Relaxed structures: MgCu2SnS4

Superlattices of MgCu2SnS4 and MgCu2SnSe4 were built with (100) interfaces. Each has n planes of S and then n of Se, and n was varied. Each stands free: its atoms and lattice relaxed, so the two kinds of layer share one in-plane lattice. The two pure crystals are given unstrained, in the same structure.

MgCu2SnS4 (P-42m), relaxed in r2SCAN (VASP):
{"group": "P-42m", "cell": {"a": 5.516, "c": 5.401}, "sites": [["Cu", "2e", 0, 0.5, 0], ["Mg", "1b", 0.5, 0.5, 0.5], ["S", "4n", 0.2503, 0.2503, 0.2292], ["Sn", "1c", 0, 0, 0.5]]}

MgCu2SnS4 (P-42m), relaxed in LDA (GPAW):
{"group": "P-42m", "cell": {"a": 5.431, "c": 5.32}, "sites": [["Cu", "2e", 0, 0.5, 0], ["Mg", "1b", 0.5, 0.5, 0.5], ["S", "4n", 0.2512, 0.2512, 0.2237], ["Sn", "1c", 0, 0, 0.5]]}

MgCu2SnSe2S2 (P2), 1 + 1 superlattice, relaxed in PBEsol (VASP):
{"group": "P2", "cell": {"a": 5.516, "b": 5.632, "c": 5.623, "beta": 90.83}, "sites": [["Cu", "1a", 0, 0.5224, 0], ["Cu", "1b", 0, 0.9649, 0.5], ["Mg", "1d", 0.5, 0.5184, 0.5], ["S", "2e", 0.2297, 0.7462, 0.755], ["Se", "2e", 0.2151, 0.2498, 0.259], ["Sn", "1c", 0.5, 0.0023, 0]]}

MgCu2SnSe2S2 (P2), 1 + 1 superlattice, relaxed in LDA (GPAW):
{"group": "P2", "cell": {"a": 5.463, "b": 5.569, "c": 5.561, "beta": 90.82}, "sites": [["Cu", "1a", 0, 0.5213, 0], ["Cu", "1b", 0, 0.9661, 0.5], ["Mg", "1d", 0.5, 0.5187, 0.5], ["S", "2e", 0.2287, 0.7459, 0.7548], ["Se", "2e", 0.2153, 0.2501, 0.2594], ["Sn", "1c", 0.5, 0.002, 0]]}

MgCu2SnSe2S2 (P222), 2 + 2 superlattice, relaxed in PBEsol (VASP):
{"group": "P222", "cell": {"a": 5.517, "b": 5.623, "c": 11.27}, "sites": [["Cu", "1a", 0, 0, 0], ["Cu", "1d", 0, 0, 0.5], ["Cu", "2s", 0, 0.5, 0.226], ["Mg", "1e", 0.5, 0.5, 0], ["Mg", "1h", 0.5, 0.5, 0.5], ["S", "4u", 0.2279, 0.2473, 0.1164], ["Se", "4u", 0.2167, 0.2572, 0.6317], ["Sn", "2r", 0.5, 0, 0.2402]]}

MgCu2SnSe4 (P-42m), relaxed in PBEsol (VASP):
{"group": "P-42m", "cell": {"a": 5.771, "c": 5.682}, "sites": [["Cu", "2e", 0, 0.5, 0], ["Mg", "1b", 0.5, 0.5, 0.5], ["Se", "4n", 0.2529, 0.2529, 0.2209], ["Sn", "1c", 0, 0, 0.5]]}

MgCu2SnSe4 (P-42m), relaxed in LDA (GPAW):
{"group": "P-42m", "cell": {"a": 5.703, "c": 5.623}, "sites": [["Cu", "2e", 0, 0.5, 0], ["Mg", "1b", 0.5, 0.5, 0.5], ["Se", "4n", 0.2531, 0.2531, 0.2205], ["Sn", "1c", 0, 0, 0.5]]}
